Relaxed structures: Fm-3m SrCl2(111) on P63/mmc WSe2(0001)

4 cells of SrCl2(111) on 9 of WSe2(0001), with [1-10] along [11-20]; the film is strained by +0.5% and +0.5% in the plane and −0.5% along its normal. The learned potential PET-MAD placed the film on the substrate, for up to three pairs of terminations. DFT then relaxed up to 6 Å on each side of the interface, with the rest of the substrate held and the rest of the film rigid, and the same atoms of each slab alone.

The interface (40 Cl, 72 Se, 20 Sr and 36 W atoms), relaxed in r2SCAN+rVV10:
168
Lattice="9.8979 0 0 -4.949 8.5719 0 0 0 57.6" pbc="T T F"
Se 1.656 0.946 6.572
Se 4.955 0.946 6.572
Se 8.255 0.946 6.572
Se 0.006 3.803 6.572
Se 3.306 3.803 6.572
Se 6.605 3.803 6.572
Se -1.643 6.66 6.572
Se 1.656 6.66 6.572
Se 4.955 6.66 6.572
W 0.004 1.898 8.235
W 3.303 1.898 8.235
W 6.602 1.898 8.235
W -1.646 4.755 8.235
W 1.653 4.755 8.235
W 4.953 4.755 8.235
W -3.296 7.613 8.235
W 0.004 7.613 8.235
W 3.303 7.613 8.235
Se 1.654 0.945 9.896
Se 4.953 0.945 9.896
Se 8.252 0.945 9.896
Se 0.004 3.802 9.896
Se 3.303 3.802 9.896
Se 6.603 3.802 9.896
Se -1.646 6.66 9.896
Se 1.653 6.66 9.896
Se 4.953 6.66 9.896
Se 0 1.905 13.212
Se 3.299 1.905 13.212
Se 6.599 1.905 13.212
Se -1.65 4.762 13.212
Se 1.65 4.762 13.212
Se 4.949 4.762 13.212
Se -3.299 7.619 13.212
Se 0 7.619 13.212
Se 3.299 7.619 13.212
W 1.65 0.952 14.878
W 4.949 0.952 14.878
W 8.248 0.952 14.878
W 0 3.81 14.878
W 3.299 3.81 14.878
W 6.599 3.81 14.878
W -1.65 6.667 14.878
W 1.65 6.667 14.878
W 4.949 6.667 14.878
Se 0 1.905 16.544
Se 3.299 1.905 16.544
Se 6.599 1.905 16.544
Se -1.65 4.762 16.544
Se 1.65 4.762 16.544
Se 4.949 4.762 16.544
Se -3.299 7.619 16.544
Se 0 7.619 16.544
Se 3.299 7.619 16.544
Se 1.65 0.952 19.753
Se 4.949 0.952 19.753
Se 8.248 0.952 19.753
Se 0 3.81 19.753
Se 3.299 3.81 19.753
Se 6.599 3.81 19.753
Se -1.65 6.667 19.753
Se 1.65 6.667 19.753
Se 4.949 6.667 19.753
W 0 1.905 21.42
W 3.299 1.905 21.42
W 6.599 1.905 21.42
W -1.65 4.762 21.42
W 1.65 4.762 21.42
W 4.949 4.762 21.42
W -3.299 7.619 21.42
W 0 7.619 21.42
W 3.299 7.619 21.42
Se 1.65 0.952 23.086
Se 4.949 0.952 23.086
Se 8.248 0.952 23.086
Se 0 3.81 23.086
Se 3.299 3.81 23.086
Se 6.599 3.81 23.086
Se -1.65 6.667 23.086
Se 1.65 6.667 23.086
Se 4.949 6.667 23.086
Se -0.015 1.9 26.359
Se 3.279 1.907 26.386
Se 6.569 1.901 26.363
Se -1.673 4.771 26.361
Se 1.638 4.768 26.379
Se 4.92 4.767 26.382
Se -3.322 7.618 26.386
Se -0.02 7.619 26.386
Se 3.278 7.609 26.381
W 1.627 0.953 28.046
W 8.227 0.954 28.023
W -0.022 3.809 28.02
W 6.579 3.809 28.026
W -1.671 6.665 28.048
W 4.929 0.953 28.05
W 3.278 3.808 28.056
W 1.627 6.667 28.055
W 4.929 6.668 28.056
Se -0.033 1.913 29.685
Se 3.276 1.902 29.721
Se 6.59 1.911 29.691
Se -1.668 4.747 29.688
Se 1.613 4.753 29.71
Se 4.941 4.754 29.715
Se -3.318 7.622 29.721
Se -0.024 7.62 29.722
Se 3.277 7.636 29.712
Cl 3.157 5.72 32.935
Cl 0.704 1.416 33.003
Cl 5.598 1.415 32.989
Cl -1.797 5.751 32.999
Sr 3.151 0.004 34.019
Sr 0.688 4.294 34.008
Sr 5.621 4.293 34.005
Sr 3.152 8.567 34.007
Cl 3.156 2.881 34.99
Cl 8.101 2.862 34.964
Cl 0.694 7.139 34.988
Cl 5.61 7.135 34.992
Cl 3.153 0.003 36.979
Cl 8.101 0.009 36.981
Cl 0.672 4.285 36.98
Cl 5.632 4.285 36.981
Sr 3.152 2.86 37.964
Sr 8.101 2.86 37.964
Sr 0.678 7.146 37.964
Sr 5.627 7.146 37.964
Cl 0.678 1.431 38.955
Cl 5.627 1.431 38.955
Cl -1.797 5.717 38.955
Cl 3.152 5.717 38.955
Cl 3.152 2.86 40.975
Cl 8.101 2.86 40.975
Cl 0.678 7.146 40.975
Cl 5.627 7.146 40.975
Sr 0.678 1.431 41.965
Sr 5.627 1.431 41.965
Sr -1.797 5.717 41.965
Sr 3.152 5.717 41.965
Cl 3.152 0.003 42.956
Cl 8.101 0.003 42.956
Cl 0.678 4.289 42.956
Cl 5.627 4.289 42.956
Cl 0.678 1.431 44.976
Cl 5.627 1.431 44.976
Cl -1.797 5.717 44.976
Cl 3.152 5.717 44.976
Sr 3.152 0.003 45.966
Sr 8.101 0.003 45.966
Sr 0.678 4.289 45.966
Sr 5.627 4.289 45.966
Cl 3.151 2.86 46.952
Cl 8.1 2.86 46.952
Cl 0.676 7.145 46.952
Cl 5.625 7.145 46.952
Cl 3.152 0.003 48.952
Cl 8.101 0.003 48.952
Cl 0.677 4.289 48.952
Cl 5.626 4.289 48.952
Sr 3.149 2.857 49.937
Sr 8.098 2.857 49.937
Sr 0.674 7.143 49.937
Sr 5.623 7.143 49.937
Cl 0.679 1.434 51.024
Cl 5.628 1.434 51.024
Cl -1.796 5.72 51.024
Cl 3.153 5.72 51.024

The strained slab of Fm-3m SrCl2(111) alone (40 Cl and 20 Sr atoms), relaxed in r2SCAN+rVV10:
60
Lattice="9.8979 0 0 -4.949 8.5719 0 0 0 32" pbc="T T F"
Cl 0.678 1.429 6.942
Cl 5.627 1.429 6.942
Cl -1.797 5.715 6.942
Cl 3.152 5.715 6.942
Sr 3.151 0.001 8.029
Sr 8.1 0.001 8.029
Sr 0.676 4.287 8.029
Sr 5.625 4.287 8.029
Cl 3.151 2.858 9.012
Cl 8.1 2.858 9.012
Cl 0.676 7.144 9.012
Cl 5.625 7.144 9.012
Cl 3.151 0.002 11.012
Cl 8.1 0.002 11.012
Cl 0.677 4.288 11.012
Cl 5.626 4.288 11.012
Sr 3.152 2.86 11.998
Sr 8.101 2.86 11.998
Sr 0.677 7.146 11.998
Sr 5.626 7.146 11.998
Cl 0.677 1.431 12.989
Cl 5.626 1.431 12.989
Cl -1.798 5.717 12.989
Cl 3.151 5.717 12.989
Cl 3.151 2.86 15.008
Cl 8.1 2.86 15.008
Cl 0.677 7.146 15.008
Cl 5.626 7.146 15.008
Sr 0.677 1.431 15.999
Sr 5.626 1.431 15.999
Sr -1.798 5.717 15.999
Sr 3.151 5.717 15.999
Cl 3.152 0.002 16.99
Cl 8.101 0.002 16.99
Cl 0.677 4.288 16.99
Cl 5.626 4.288 16.99
Cl 0.677 1.431 19.009
Cl 5.626 1.431 19.009
Cl -1.798 5.717 19.009
Cl 3.152 5.717 19.009
Sr 3.152 0.002 20
Sr 8.101 0.002 20
Sr 0.677 4.288 20
Sr 5.626 4.288 20
Cl 3.15 2.859 20.986
Cl 8.099 2.859 20.986
Cl 0.676 7.145 20.986
Cl 5.625 7.145 20.986
Cl 3.151 0.003 22.986
Cl 8.1 0.003 22.986
Cl 0.676 4.288 22.986
Cl 5.625 4.288 22.986
Sr 3.148 2.856 23.971
Sr 8.097 2.856 23.971
Sr 0.674 7.142 23.971
Sr 5.623 7.142 23.971
Cl 0.678 1.433 25.058
Cl 5.627 1.433 25.058
Cl -1.796 5.719 25.058
Cl 3.152 5.719 25.058
